Relaxed point defects in CuBe2GaTe4 (I-4)

Each is one defect in a periodic cell, named by the atoms that it adds and removes. Nearby atoms may have rearranged, and its site needn't be the most stable one. Unless it was free, the lattice is the bulk crystal's, which may come from another functional.

One Te vacancy (Be12Cu6Ga6Te23, charge +2), relaxed in r2SCAN+rVV10:
47
Lattice="2.9079 -8.7237 -5.7961 2.9079 8.7237 -5.7961 8.7237 -2.9079 5.7961" pbc="T T T"
Ga 5.818 -2.921 -8.75
Be 9.021 -0.377 -8.355
Ga 5.448 3.186 -8.364
Te 4.308 -4.465 -7.228
Te 7.251 -1.369 -7.184
Te 4.306 1.245 -7.199
Be 6.112 -5.518 -6.153
Cu 8.689 -2.95 -5.785
Cu 2.922 -2.879 -5.803
Be 5.84 0.003 -5.75
Be 11.608 -0.013 -5.765
Cu 2.943 2.912 -5.834
Cu 8.728 2.914 -5.761
Be 5.82 5.828 -5.753
Te 12.948 -4.333 -4.375
Te 4.48 -1.481 -4.394
Te 10.271 -1.502 -4.395
Te 7.176 1.48 -4.39
Te 4.498 4.321 -4.396
Te 7.112 -4.387 -4.344
Ga 8.763 -5.871 -2.926
Be 5.795 -2.884 -2.918
Be 11.572 -2.934 -2.927
Ga 2.913 0.034 -2.945
Ga 8.727 -0.005 -2.889
Be 5.861 2.911 -2.922
Te 10.213 -9.988 -1.413
Te 7.234 -7.368 -1.387
Te 10.189 -4.267 -1.418
Te 4.415 -4.238 -1.375
Te 1.486 -1.555 -1.411
Te 7.226 -1.581 -1.416
Te 4.449 1.544 -1.439
Te 10.227 1.579 -1.422
Te 7.243 4.252 -1.408
Cu 11.355 5.576 -0.298
Be 8.72 -2.906 -0.027
Cu 5.852 -0.002 0.009
Be 8.734 2.907 -0.028
Te 10.037 -7.192 1.375
Te 7.398 -4.374 1.396
Te 4.265 -1.401 1.403
Te 10.07 -1.414 1.366
Te 7.42 1.418 1.375
Be 8.709 -5.764 2.907
Ga 5.845 -2.913 2.908
Be 8.746 -0.008 2.85

One Te vacancy (Be12Cu6Ga6Te23, charge +1, atomic moments summing to 0.5 μB), relaxed in r2SCAN+rVV10:
47
Lattice="2.9079 -8.7237 -5.7961 2.9079 8.7237 -5.7961 8.7237 -2.9079 5.7961" pbc="T T T"
Ga 5.823 -2.914 -8.739
Be 8.988 -0.341 -8.381
Te 4.295 -4.443 -7.207
Te 7.245 -1.354 -7.17
Te 4.331 1.342 -7.218
Be 6.074 -5.529 -6.112
Cu 8.692 -2.929 -5.767
Be 5.768 0.028 -5.778
Cu 2.919 2.921 -5.815
Cu 8.694 2.955 -5.777
Be 5.818 5.795 -5.802
Be 11.609 0.038 -5.745
Te 12.946 -4.312 -4.356
Te 4.471 -1.484 -4.385
Te 10.28 -1.492 -4.378
Te 7.155 1.486 -4.394
Te 4.491 4.325 -4.399
Te 7.108 -4.365 -4.338
Ga 3.022 -5.973 -3.062
Ga 8.752 -5.85 -2.903
Be 5.768 -2.896 -2.865
Be 11.607 -2.892 -2.862
Ga 2.901 0.018 -2.934
Ga 8.716 0.006 -2.888
Be 5.848 2.917 -2.917
Te 10.2 -9.976 -1.403
Te 7.208 -7.354 -1.383
Te 4.366 -4.268 -1.435
Te 10.188 -4.249 -1.404
Te 7.221 -1.57 -1.405
Te 1.461 -1.546 -1.394
Te 4.429 1.553 -1.427
Te 10.212 1.586 -1.407
Te 7.233 4.266 -1.403
Cu 11.382 5.634 -0.24
Cu 11.589 -5.798 0.034
Be 8.704 -2.909 -0.012
Cu 5.839 0.005 0.022
Be 8.729 2.927 -0.017
Te 10.058 -7.243 1.437
Te 7.402 -4.396 1.416
Te 4.24 -1.413 1.394
Te 10.061 -1.416 1.376
Te 7.411 1.43 1.39
Be 8.737 -5.802 2.918
Ga 5.844 -2.907 2.906
Be 8.744 0.003 2.866

One Ga vacancy (Be12Cu6Ga5Te24, charge -3), relaxed in r2SCAN+rVV10:
47
Lattice="2.9079 -8.7237 -5.7961 2.9079 8.7237 -5.7961 8.7237 -2.9079 5.7961" pbc="T T T"
Ga 5.821 -2.933 -8.698
Te 4.412 1.379 -7.3
Te 4.335 -4.489 -7.171
Te 7.296 -1.334 -7.22
Be 5.717 0.01 -5.86
Cu 2.977 -8.686 -5.758
Cu 8.714 -2.9 -5.786
Cu 2.948 2.845 -5.841
Be 5.795 -5.915 -5.742
Te 7.148 -4.342 -4.382
Te 12.977 -4.321 -4.385
Te 4.486 -1.508 -4.381
Te 10.303 -1.479 -4.387
Te 7.153 1.471 -4.424
Te 4.496 4.332 -4.425
Te 4.439 -7.218 -4.303
Be 5.774 -8.665 -2.979
Ga 8.701 -5.812 -2.861
Ga 2.917 -0.027 -2.9
Ga 8.724 0.005 -2.901
Be 5.832 2.902 -2.935
Be 5.752 -2.965 -2.823
Be 11.67 -2.864 -2.827
Te 4.297 -4.31 -1.512
Te 10.202 -10.043 -1.369
Te 7.203 -7.387 -1.409
Te 10.221 -4.248 -1.402
Te 1.415 -1.575 -1.416
Te 7.24 -1.58 -1.41
Te 4.417 1.579 -1.429
Te 10.218 1.576 -1.407
Te 7.249 4.257 -1.421
Be 2.993 -2.936 -0.081
Be 8.732 -8.617 0.048
Cu 5.775 -5.745 -0.045
Be 8.728 -2.914 -0.003
Cu 5.823 -0.003 0.005
Be 8.737 2.912 -0.004
Cu 11.568 -5.861 0.064
Te 7.392 -4.397 1.403
Te 4.231 -1.417 1.41
Te 10.062 -1.417 1.417
Te 7.392 1.429 1.422
Te 10.09 -7.324 1.506
Be 8.774 -5.853 2.817
Ga 5.844 -2.871 2.868
Be 8.725 -0.01 2.925

One interstitial Te atom (Be12Cu6Ga6Te25, charge -2), loosely relaxed in r2SCAN+rVV10:
49
Lattice="2.9079 -8.7237 -5.7961 2.9079 8.7237 -5.7961 8.7237 -2.9079 5.7961" pbc="T T T"
Cu 6.134 -0.116 -11.095
Ga 5.737 -3.049 -8.623
Be 8.972 -0.237 -8.623
Te 4.388 1.333 -7.284
Te 4.196 -4.64 -7.168
Te 7.289 -1.392 -7.227
Be 5.799 -0.004 -5.868
Be 5.863 -5.911 -5.815
Cu 8.755 -2.858 -5.775
Be 11.629 0.34 -5.349
Te 4.488 -1.502 -4.453
Te 7.129 1.495 -4.469
Te 4.429 4.359 -4.485
Te 7.184 -4.349 -4.424
Te 12.973 -4.386 -4.348
Te 10.261 -1.395 -4.325
Te 4.969 -7.408 -4.16
Ga 2.858 -5.853 -3.244
Ga 2.874 0.017 -3.015
Be 5.796 2.945 -3.014
Ga 8.719 -5.897 -2.93
Be 5.768 -2.956 -2.95
Be 11.642 -2.882 -2.916
Ga 8.63 0.024 -2.889
Te 4.264 -4.275 -1.579
Te 4.393 1.596 -1.557
Te 10.207 -4.256 -1.51
Te 7.201 4.33 -1.532
Te 7.36 -7.524 -1.366
Te 7.161 -1.591 -1.434
Te 1.248 -1.341 -1.444
Te 10.138 1.656 -1.446
Cu 5.701 -5.933 -0.299
Be 2.707 -2.905 -0.277
Cu 11.676 0.045 -0.18
Be 8.703 -2.95 -0.124
Cu 5.74 0.022 -0.082
Be 8.685 3.034 -0.109
Cu 11.576 -5.803 -0.019
Te 10.756 -9.565 0.219
Te 7.291 -4.519 1.107
Te 4.067 -1.495 1.145
Te 10.13 -1.439 1.167
Te 7.379 1.519 1.207
Te 9.885 -6.73 1.684
Ga 5.59 -3.143 2.346
Be 8.768 -0.026 2.561
Be 8.443 -5.471 2.947
Te 6.923 -1.273 3.334

Te in place of one Cu atom (Be12Cu5Ga6Te25, charge +1), loosely relaxed in r2SCAN+rVV10:
48
Lattice="2.9079 -8.7237 -5.7961 2.9079 8.7237 -5.7961 8.7237 -2.9079 5.7961" pbc="T T T"
Ga 5.934 -3.017 -8.65
Be 8.824 -0.072 -8.642
Ga 5.793 2.953 -8.628
Te 4.352 -4.509 -7.18
Te 7.33 -1.342 -7.211
Te 4.337 1.305 -7.199
Be 5.933 -5.783 -5.876
Cu 2.926 -2.911 -5.802
Cu 8.771 -2.896 -5.809
Be 5.835 -0.014 -5.806
Te 14.045 -2.404 -5.266
Te 7.214 -4.31 -4.4
Te 4.522 -1.503 -4.424
Te 10.321 -1.486 -4.395
Te 7.169 1.467 -4.408
Te 4.515 4.298 -4.447
Te 4.789 -7.089 -4.167
Te 12.704 -4.658 -4.144
Ga 8.657 5.715 -3.016
Ga 8.737 -5.826 -2.893
Be 5.83 -2.915 -2.919
Ga 2.928 -0.061 -2.929
Ga 8.725 -0.022 -2.914
Be 5.829 2.876 -2.945
Be 11.554 -2.907 -2.825
Te 9.964 -9.813 -1.711
Te 1.453 -1.602 -1.474
Te 4.417 1.547 -1.462
Te 10.241 1.543 -1.45
Te 7.206 -7.333 -1.37
Te 4.41 -4.199 -1.392
Te 7.24 -1.582 -1.422
Te 7.221 4.227 -1.434
Te 10.162 -4.254 -1.349
Be 2.887 -2.893 -0.07
Be 8.686 2.818 -0.131
Be 8.68 -8.66 0.018
Cu 5.779 -5.774 0.004
Be 8.688 -2.902 0.009
Cu 5.796 -0.031 -0.036
Cu 11.637 -0.024 -0.015
Te 10.086 -7.251 1.382
Te 7.406 -4.423 1.397
Te 10.088 -1.456 1.386
Te 4.221 -1.438 1.361
Te 7.369 1.39 1.363
Be 8.828 0.037 2.8
Be 8.77 -5.832 2.871

Te in place of one Cu atom (Be12Cu5Ga6Te25, charge +2, atomic moments summing to 0.6 μB), loosely relaxed in r2SCAN+rVV10:
48
Lattice="2.9079 -8.7237 -5.7961 2.9079 8.7237 -5.7961 8.7237 -2.9079 5.7961" pbc="T T T"
Ga 5.94 -3.037 -8.631
Be 8.816 -0.063 -8.623
Ga 5.8 2.973 -8.606
Te 4.338 -4.506 -7.175
Te 7.322 -1.347 -7.204
Te 4.345 1.297 -7.227
Be 5.931 -5.758 -5.868
Cu 2.925 -2.909 -5.8
Cu 8.768 -2.896 -5.814
Be 5.817 -0.018 -5.801
Cu 2.923 2.873 -5.827
Cu 8.655 2.964 -5.775
Be 5.787 5.829 -5.768
Te 14.188 -2.568 -5.43
Te 7.207 -4.293 -4.391
Te 4.491 -1.495 -4.404
Te 10.344 -1.501 -4.418
Te 7.166 1.45 -4.408
Te 4.511 4.27 -4.429
Te 4.787 -7.081 -4.169
Te 12.724 -4.69 -4.168
Ga 8.65 5.706 -3.007
Ga 8.729 -5.811 -2.89
Be 5.829 -2.888 -2.91
Ga 2.94 0.019 -2.935
Ga 8.741 -0.038 -2.933
Be 5.841 2.862 -2.934
Be 11.624 2.879 -2.922
Be 11.569 -2.931 -2.846
Te 9.949 -9.799 -1.721
Te 1.476 -1.623 -1.476
Te 7.188 -7.307 -1.368
Te 10.175 -4.255 -1.358
Te 4.387 -4.159 -1.385
Te 7.248 -1.567 -1.423
Te 10.232 1.524 -1.447
Te 4.427 1.559 -1.431
Te 7.214 4.223 -1.43
Be 8.671 2.803 -0.139
Be 8.663 -8.635 0.015
Be 8.698 -2.901 -0.004
Cu 5.8 -0.031 -0.027
Te 10.093 -7.245 1.39
Te 7.405 -4.412 1.387
Te 4.227 -1.426 1.379
Te 10.076 -1.439 1.376
Te 7.358 1.403 1.37
Be 8.816 0.052 2.799

Te in place of one Be atom (Be11Cu6Ga6Te25, charge +1, atomic moments summing to 0.6 μB), loosely relaxed in r2SCAN+rVV10:
48
Lattice="2.9079 -8.7237 -5.7961 2.9079 8.7237 -5.7961 8.7237 -2.9079 5.7961" pbc="T T T"
Ga 5.72 -2.821 -8.659
Ga 5.777 2.933 -8.642
Te 4.354 -4.474 -7.169
Te 7.339 -1.386 -7.249
Te 4.338 1.328 -7.169
Be 5.857 -0.074 -5.88
Cu 2.909 -8.701 -5.773
Cu 2.946 -2.882 -5.757
Cu 8.738 -2.904 -5.765
Be 5.742 -5.774 -5.664
Te 7.475 1.287 -4.696
Te 4.186 4.69 -4.712
Te 7.166 -4.314 -4.356
Te 12.928 -4.27 -4.382
Te 10.34 -1.497 -4.397
Te 4.523 -1.444 -4.365
Te 4.427 -7.286 -4.308
Te 5.306 2.515 -3.266
Be 5.834 -8.713 -2.897
Ga 8.788 -5.781 -2.904
Be 5.834 -2.889 -2.889
Be 11.623 -2.891 -2.877
Ga 8.771 -0.077 -2.897
Ga 2.853 -0.025 -2.9
Be 11.613 2.886 -2.928
Ga 8.767 5.78 -2.814
Te 7.307 -7.374 -1.452
Te 10.151 1.582 -1.477
Te 10.246 -10.029 -1.39
Te 4.398 -4.205 -1.406
Te 10.24 -4.227 -1.371
Te 1.353 -1.564 -1.441
Te 7.262 -1.577 -1.392
Te 7.29 4.28 -1.304
Te 4.152 1.266 -0.987
Cu 5.951 -5.715 -0.107
Be 2.965 -2.778 -0.092
Cu 11.562 -0.004 -0.092
Be 8.753 -8.709 0
Be 8.762 -2.887 0.019
Be 8.753 2.915 0.014
Cu 5.934 -0.117 0.165
Te 10.076 -7.224 1.413
Te 7.419 -4.358 1.419
Te 10.08 -1.375 1.421
Te 7.45 1.439 1.431
Te 4.266 -1.482 1.492
Be 8.75 0.024 2.926

Cu in place of one Te atom (Be12Cu7Ga6Te23, charge -3), relaxed in r2SCAN+rVV10:
48
Lattice="2.9079 -8.7237 -5.7961 2.9079 8.7237 -5.7961 8.7237 -2.9079 5.7961" pbc="T T T"
Ga 5.759 -2.86 -8.753
Be 8.583 0.103 -8.313
Te 4.332 -4.507 -7.292
Te 4.369 1.291 -7.202
Te 7.237 -1.434 -7.064
Cu 3.688 -7.275 -6.24
Be 5.609 -6.109 -5.997
Cu 2.966 2.918 -5.8
Cu 8.628 -3.102 -5.675
Be 5.738 -0.06 -5.735
Be 11.724 -0.069 -5.722
Te 13.069 -4.219 -4.503
Te 6.957 -4.597 -4.368
Te 4.442 -1.59 -4.365
Te 10.251 -1.574 -4.357
Te 7.173 1.45 -4.391
Te 4.524 4.42 -4.409
Cu 4.989 -7.47 -4.319
Ga 3.456 -6.301 -2.981
Ga 8.689 -5.922 -2.89
Be 11.687 -2.98 -2.913
Ga 2.877 -0.064 -2.913
Be 5.867 2.945 -2.936
Be 5.761 -3.027 -2.846
Ga 8.711 -0.052 -2.849
Te 4.425 1.585 -1.587
Te 10.103 -10.128 -1.49
Te 10.247 -4.333 -1.458
Te 7.196 -1.651 -1.36
Te 1.28 -1.48 -1.432
Te 10.228 1.554 -1.421
Te 7.227 4.205 -1.381
Te 4.33 -4.187 -1.291
Te 7.272 -7.393 -1.232
Cu 11.587 -5.959 0.016
Be 8.779 -3.02 -0.02
Be 2.814 -2.666 -0.001
Cu 5.772 0.045 -0.043
Be 8.74 2.936 0
Cu 5.831 -5.736 0.066
Te 3.718 -0.762 1.314
Te 7.637 -4.555 1.403
Te 10.078 -1.447 1.362
Te 7.41 1.39 1.382
Te 10.271 -7.529 1.537
Ga 5.572 -2.907 2.412
Be 8.917 -5.963 2.844
Be 8.663 -0.079 2.905

Cu in place of one Ga atom (Be12Cu7Ga5Te24, charge -2), relaxed in r2SCAN+rVV10:
48
Lattice="2.9079 -8.7237 -5.7961 2.9079 8.7237 -5.7961 8.7237 -2.9079 5.7961" pbc="T T T"
Ga 5.82 -2.918 -8.699
Te 4.335 -4.48 -7.184
Te 7.297 -1.329 -7.215
Te 4.367 1.362 -7.249
Cu 2.946 -8.713 -5.783
Be 5.798 -5.877 -5.767
Cu 8.713 -2.901 -5.789
Be 5.751 0.008 -5.839
Cu 2.92 2.874 -5.815
Te 4.459 -7.266 -4.355
Te 7.142 -4.337 -4.385
Te 12.968 -4.321 -4.388
Te 4.481 -1.502 -4.388
Te 10.302 -1.479 -4.392
Te 7.15 1.477 -4.413
Te 4.488 4.331 -4.413
Be 5.789 -8.685 -2.953
Cu 2.908 -5.822 -2.908
Ga 8.708 -5.809 -2.876
Be 5.777 -2.939 -2.851
Be 11.656 -2.874 -2.855
Ga 2.912 -0.019 -2.902
Ga 8.727 0.007 -2.903
Be 5.823 2.904 -2.923
Te 4.349 -4.274 -1.46
Te 10.203 -10.049 -1.38
Te 7.213 -7.384 -1.41
Te 10.213 -4.238 -1.409
Te 1.425 -1.581 -1.412
Te 7.243 -1.57 -1.409
Te 4.405 1.576 -1.423
Te 10.217 1.578 -1.411
Te 7.242 4.253 -1.414
Be 8.727 -8.656 0.023
Cu 5.795 -5.774 -0.018
Cu 11.592 -5.835 0.027
Be 2.965 -2.929 -0.049
Be 8.723 -2.911 -0.001
Cu 5.819 0.002 0.003
Be 8.732 2.91 -0.005
Te 10.074 -7.281 1.45
Te 7.392 -4.396 1.41
Te 4.238 -1.418 1.408
Te 10.054 -1.418 1.419
Te 7.391 1.427 1.418
Be 8.763 -5.841 2.844
Ga 5.832 -2.885 2.882
Be 8.722 -0.005 2.919

Cu in place of one Ga atom (Be12Cu7Ga5Te24, charge -1, atomic moments summing to 0.8 μB), relaxed in r2SCAN+rVV10:
48
Lattice="2.9079 -8.7237 -5.7961 2.9079 8.7237 -5.7961 8.7237 -2.9079 5.7961" pbc="T T T"
Ga 5.822 -2.912 -8.702
Cu 5.82 2.899 -8.685
Te 4.366 1.359 -7.259
Te 4.334 -4.474 -7.197
Te 7.291 -1.321 -7.215
Be 5.797 -5.859 -5.771
Cu 8.707 -2.9 -5.798
Be 5.755 0.01 -5.811
Cu 2.921 2.872 -5.812
Te 4.443 -7.264 -4.378
Te 7.147 -4.332 -4.388
Te 12.975 -4.323 -4.394
Te 4.475 -1.5 -4.387
Te 10.294 -1.483 -4.396
Te 7.149 1.481 -4.406
Te 4.486 4.328 -4.41
Be 5.778 -8.681 -2.931
Ga 8.713 -5.81 -2.886
Be 5.788 -2.934 -2.855
Be 11.653 -2.883 -2.863
Ga 2.914 -0.011 -2.898
Ga 8.727 0.004 -2.901
Be 5.815 2.905 -2.914
Te 4.349 -4.264 -1.462
Te 10.207 -10.054 -1.4
Te 7.215 -7.377 -1.411
Te 10.213 -4.239 -1.414
Te 1.435 -1.586 -1.41
Te 7.246 -1.571 -1.409
Te 4.403 1.575 -1.416
Te 10.222 1.572 -1.411
Te 7.236 4.248 -1.413
Be 8.73 -8.677 0.029
Cu 5.791 -5.781 -0.015
Cu 11.593 -5.83 0.013
Be 2.961 -2.925 -0.014
Be 8.727 -2.914 0.007
Cu 0.034 0.006 0
Cu 5.82 -0.001 -0.003
Be 8.731 2.91 0.001
Te 10.097 -7.282 1.43
Te 7.392 -4.403 1.406
Te 4.24 -1.404 1.412
Te 10.06 -1.421 1.416
Te 7.388 1.427 1.409
Be 8.767 -5.851 2.87
Ga 5.82 -2.895 2.89
Be 8.723 0.002 2.909

Be in place of one Te atom (Be13Cu6Ga6Te23, charge +2), relaxed in r2SCAN+rVV10:
48
Lattice="2.9079 -8.7237 -5.7961 2.9079 8.7237 -5.7961 8.7237 -2.9079 5.7961" pbc="T T T"
Ga 5.843 -3.014 -8.79
Be 5.829 0.261 -8.816
Be 9.068 -0.323 -8.512
Te 7.227 -1.267 -7.299
Te 4.322 -4.455 -7.224
Te 4.308 1.383 -7.227
Be 6.121 -5.536 -6.151
Cu 8.763 -2.919 -5.774
Be 5.735 0.063 -5.725
Cu 2.996 -8.181 -5.259
Te 4.567 4.33 -4.469
Te 7.136 -4.32 -4.406
Te 13.035 -4.254 -4.383
Te 4.452 -1.479 -4.384
Te 10.311 -1.444 -4.429
Te 7.205 1.5 -4.443
Ga 3.079 -6.115 -3.453
Ga 8.772 -5.813 -2.964
Be 5.887 2.913 -2.971
Be 5.772 -2.915 -2.909
Be 11.576 -2.899 -2.876
Ga 2.896 0.024 -2.898
Ga 8.722 0.003 -2.915
Te 4.323 -4.382 -1.623
Te 7.237 -7.343 -1.471
Te 4.487 1.569 -1.467
Te 10.23 1.618 -1.461
Te 7.249 4.313 -1.472
Te 10.284 -9.991 -1.352
Te 10.203 -4.257 -1.428
Te 7.239 -1.585 -1.442
Te 1.405 -1.364 -1.246
Cu 5.803 -5.75 -0.078
Be 2.94 -2.92 -0.147
Be 8.711 2.928 -0.141
Be 8.737 -8.639 -0.021
Cu 11.621 -5.801 -0.004
Be 8.729 -2.903 -0.044
Cu 5.916 0.037 -0.016
Cu 11.571 0.11 0.042
Te 4.342 -1.452 1.319
Te 10.082 -7.219 1.422
Te 7.438 -4.41 1.36
Te 10.074 -1.423 1.368
Te 7.477 1.476 1.371
Ga 5.949 -2.899 2.891
Be 8.765 -0.006 2.857
Be 8.794 -5.71 2.957

Be in place of one Te atom (Be13Cu6Ga6Te23, charge -4), loosely relaxed in r2SCAN+rVV10:
48
Lattice="2.9079 -8.7237 -5.7961 2.9079 8.7237 -5.7961 8.7237 -2.9079 5.7961" pbc="T T T"
Cu 6.126 -0.184 -11.139
Ga 5.875 -2.896 -8.558
Te 7.36 -1.283 -7.208
Te 4.385 1.341 -7.198
Te 4.475 -4.529 -7.056
Cu 8.669 -2.946 -5.761
Be 5.831 -0.071 -5.809
Cu 2.944 2.884 -5.764
Be 5.806 -6.085 -5.668
Cu 2.922 -2.969 -5.704
Be 3.852 -6.841 -5.064
Be 5.23 -8.237 -4.859
Te 10.356 -1.513 -4.39
Te 7.196 1.45 -4.404
Te 4.516 4.359 -4.381
Te 7.171 -4.454 -4.316
Te 12.934 -4.41 -4.324
Te 4.521 -1.526 -4.323
Ga 3.081 -5.994 -3.204
Ga 8.752 -0.053 -2.907
Be 5.873 2.918 -2.927
Be 11.448 2.997 -2.928
Be 5.834 -3.019 -2.843
Be 11.669 -2.913 -2.843
Ga 2.933 -0.064 -2.813
Ga 8.735 -5.885 -2.742
Te 4.488 1.573 -1.456
Te 7.293 -7.531 -1.431
Te 4.374 -4.351 -1.441
Te 1.314 -1.624 -1.432
Te 7.302 -1.643 -1.388
Te 10.175 1.543 -1.359
Te 7.219 4.172 -1.356
Te 10.27 -4.263 -1.339
Te 10.685 -9.895 -0.881
Be 2.902 -2.936 -0.133
Cu 5.927 -5.871 -0.035
Cu 5.895 -0.037 -0.026
Be 8.843 -8.606 0.099
Be 8.737 -2.987 0.098
Be 8.648 2.833 0.064
Te 3.958 -1.207 1.133
Te 7.238 -4.274 1.481
Te 10.097 -1.447 1.484
Te 7.414 1.317 1.546
Te 9.967 -7.119 1.58
Be 8.832 -0.01 3.073
Ga 5.708 -2.365 3.153

Be in place of one Te atom (Be13Cu6Ga6Te23, charge +1, atomic moments summing to 0.6 μB), relaxed in r2SCAN+rVV10:
48
Lattice="2.9079 -8.7237 -5.7961 2.9079 8.7237 -5.7961 8.7237 -2.9079 5.7961" pbc="T T T"
Ga 5.738 -3.074 -8.875
Be 5.795 0.231 -8.844
Be 9.041 -0.326 -8.486
Te 7.199 -1.29 -7.332
Te 4.327 1.389 -7.252
Te 4.296 -4.529 -7.121
Be 6.093 -5.579 -6.094
Cu 2.894 -2.88 -5.77
Cu 8.76 -2.908 -5.802
Be 5.764 0.06 -5.762
Cu 3.004 -8.159 -5.275
Te 4.641 4.289 -4.478
Te 7.177 -4.323 -4.402
Te 12.938 -4.141 -4.428
Te 4.479 -1.469 -4.383
Te 10.289 -1.423 -4.434
Te 7.199 1.512 -4.444
Ga 3.137 -6.132 -3.573
Be 5.897 2.902 -2.968
Ga 8.79 -5.808 -2.94
Be 5.804 -2.917 -2.914
Be 11.553 -2.847 -2.896
Ga 2.909 0.012 -2.887
Ga 8.717 0.024 -2.928
Te 4.338 -4.388 -1.67
Te 7.238 -7.342 -1.467
Te 4.488 1.567 -1.457
Te 7.249 4.298 -1.471
Te 10.27 -9.991 -1.373
Te 10.223 -4.239 -1.42
Te 7.252 -1.576 -1.43
Te 10.224 1.621 -1.426
Te 1.411 -1.38 -1.236
Be 2.961 -2.952 -0.151
Cu 5.8 -5.739 -0.083
Be 8.725 2.957 -0.109
Be 8.736 -8.636 -0.016
Be 8.739 -2.898 -0.031
Cu 5.92 0.042 0.004
Cu 11.605 0.106 0.048
Te 4.327 -1.441 1.327
Te 10.064 -7.212 1.44
Te 7.433 -4.403 1.372
Te 10.092 -1.419 1.381
Te 7.494 1.478 1.393
Ga 5.921 -2.896 2.894
Be 8.775 -0.006 2.886
Be 8.777 -5.722 2.978

Be in place of one Te atom (Be13Cu6Ga6Te23, charge -1, atomic moments summing to 0.6 μB), loosely relaxed in r2SCAN+rVV10:
48
Lattice="2.9079 -8.7237 -5.7961 2.9079 8.7237 -5.7961 8.7237 -2.9079 5.7961" pbc="T T T"
Ga 5.754 -2.878 -8.736
Be 8.702 0.028 -8.601
Te 4.28 -4.483 -7.274
Te 7.247 -1.353 -7.189
Te 4.292 1.326 -7.196
Cu 3.911 -7.737 -6.018
Be 5.539 -6.155 -6.031
Be 5.738 -0.028 -5.801
Cu 8.699 2.943 -5.76
Cu 8.54 -3.033 -5.728
Be 11.631 -0.011 -5.693
Te 6.88 -4.62 -4.394
Te 13.028 -4.22 -4.443
Te 4.437 -1.567 -4.425
Te 10.21 -1.565 -4.374
Te 7.128 1.459 -4.404
Te 4.457 4.359 -4.397
Be 4.803 -7.085 -4.156
Ga 3.155 -6.087 -2.968
Ga 2.905 -0.048 -2.958
Ga 8.658 -5.883 -2.9
Be 5.72 -3.005 -2.885
Be 11.617 -2.957 -2.885
Ga 8.694 -0.014 -2.885
Be 5.816 2.921 -2.944
Be 11.652 2.925 -2.834
Te 4.409 1.542 -1.521
Te 10.155 -4.302 -1.422
Te 7.187 -1.626 -1.437
Te 10.172 1.583 -1.388
Te 7.196 4.261 -1.393
Te 10.269 -10.017 -1.329
Te 7.221 -7.404 -1.318
Te 4.314 -4.221 -1.335
Te 1.408 -1.443 -1.316
Cu 11.537 -5.908 0.007
Be 8.688 -2.937 -0.02
Be 2.898 -2.836 0.047
Cu 5.786 -0.011 -0.039
Cu 11.608 0.007 0.003
Be 8.729 2.975 0.023
Te 10.023 -1.438 1.382
Te 7.357 1.439 1.354
Te 10.08 -7.318 1.545
Te 7.384 -4.394 1.455
Te 4.231 -1.352 1.477
Be 8.661 0.017 2.848
Ga 5.837 -2.866 2.959

Ga in place of one Te atom (Be12Cu6Ga7Te23, charge -3), loosely relaxed in r2SCAN+rVV10:
48
Lattice="2.9079 -8.7237 -5.7961 2.9079 8.7237 -5.7961 8.7237 -2.9079 5.7961" pbc="T T T"
Cu 5.898 0.057 -11.417
Ga 5.745 -2.88 -8.674
Te 7.288 -1.321 -7.214
Te 4.336 1.366 -7.235
Te 4.372 -4.51 -7.142
Be 5.832 -5.87 -5.752
Cu 8.724 -2.883 -5.779
Be 5.77 0.009 -5.836
Ga 4.703 -7.411 -4.611
Te 7.158 -4.32 -4.378
Te 12.905 -4.291 -4.398
Te 4.482 -1.487 -4.377
Te 10.311 -1.455 -4.386
Te 7.153 1.499 -4.421
Te 4.464 4.366 -4.394
Ga 3.188 -6.133 -3.27
Be 5.713 -8.679 -3.008
Ga 8.665 -5.838 -2.86
Be 5.796 -2.93 -2.865
Be 11.62 -2.888 -2.861
Ga 2.918 -0.004 -2.851
Ga 8.722 0.023 -2.906
Be 5.825 2.93 -2.932
Te 4.338 -4.236 -1.456
Te 7.181 -7.434 -1.413
Te 10.205 -4.257 -1.396
Te 7.249 -1.564 -1.401
Te 1.368 -1.544 -1.385
Te 4.443 1.611 -1.429
Te 10.194 1.603 -1.393
Te 7.231 4.261 -1.417
Te 10.266 -10.092 -1.316
Be 2.912 -2.901 -0.055
Be 8.75 -8.659 0.001
Cu 11.612 -5.851 0.031
Cu 5.804 -5.769 -0.047
Be 8.733 -2.916 0.014
Cu 5.799 -0.007 0.011
Cu 11.63 0.001 -0.004
Be 8.677 2.911 0.025
Te 7.385 -4.385 1.402
Te 4.179 -1.408 1.398
Te 10.061 -1.415 1.437
Te 10.045 -7.255 1.47
Te 7.381 1.39 1.46
Be 8.738 -5.796 2.87
Ga 5.822 -2.814 2.878
Be 8.729 -0.012 2.973

Ga in place of one Te atom (Be12Cu6Ga7Te23, charge -2, atomic moments summing to 0.5 μB), loosely relaxed in r2SCAN+rVV10:
48
Lattice="2.9079 -8.7237 -5.7961 2.9079 8.7237 -5.7961 8.7237 -2.9079 5.7961" pbc="T T T"
Cu 5.877 0.025 -11.491
Be 8.598 -0.023 -8.793
Ga 5.774 -2.895 -8.684
Te 4.345 -4.482 -7.181
Te 7.28 -1.344 -7.197
Te 4.336 1.369 -7.224
Be 5.779 -5.874 -5.822
Cu 8.705 -2.903 -5.763
Be 5.767 0.008 -5.831
Cu 2.911 2.913 -5.794
Ga 4.703 -7.376 -4.565
Te 7.126 -4.357 -4.392
Te 12.938 -4.291 -4.382
Te 4.476 -1.487 -4.381
Te 10.292 -1.467 -4.379
Te 7.156 1.493 -4.42
Te 4.477 4.362 -4.396
Ga 3.157 -6.064 -3.205
Ga 8.663 -5.832 -2.87
Be 5.796 -2.935 -2.875
Be 11.622 -2.881 -2.856
Ga 2.929 0.011 -2.869
Ga 8.718 0.021 -2.898
Be 5.838 2.927 -2.936
Te 7.17 -7.43 -1.438
Te 4.356 -4.253 -1.442
Te 10.191 -4.252 -1.402
Te 7.236 -1.565 -1.404
Te 1.428 -1.546 -1.375
Te 4.441 1.614 -1.439
Te 10.199 1.6 -1.388
Te 7.238 4.268 -1.407
Te 10.251 -10.035 -1.336
Be 8.713 -8.658 0.015
Cu 5.819 -5.784 -0.029
Cu 11.603 -5.834 0.025
Be 2.953 -2.908 -0.019
Be 8.724 -2.907 0.007
Cu 5.794 0.003 0.008
Be 8.701 2.925 0.015
Te 7.395 -4.387 1.416
Te 4.237 -1.425 1.442
Te 10.059 -1.416 1.427
Te 7.373 1.423 1.431
Te 10.04 -7.246 1.457
Be 8.742 -5.806 2.893
Ga 5.854 -2.862 2.914
Be 8.725 0.011 2.929
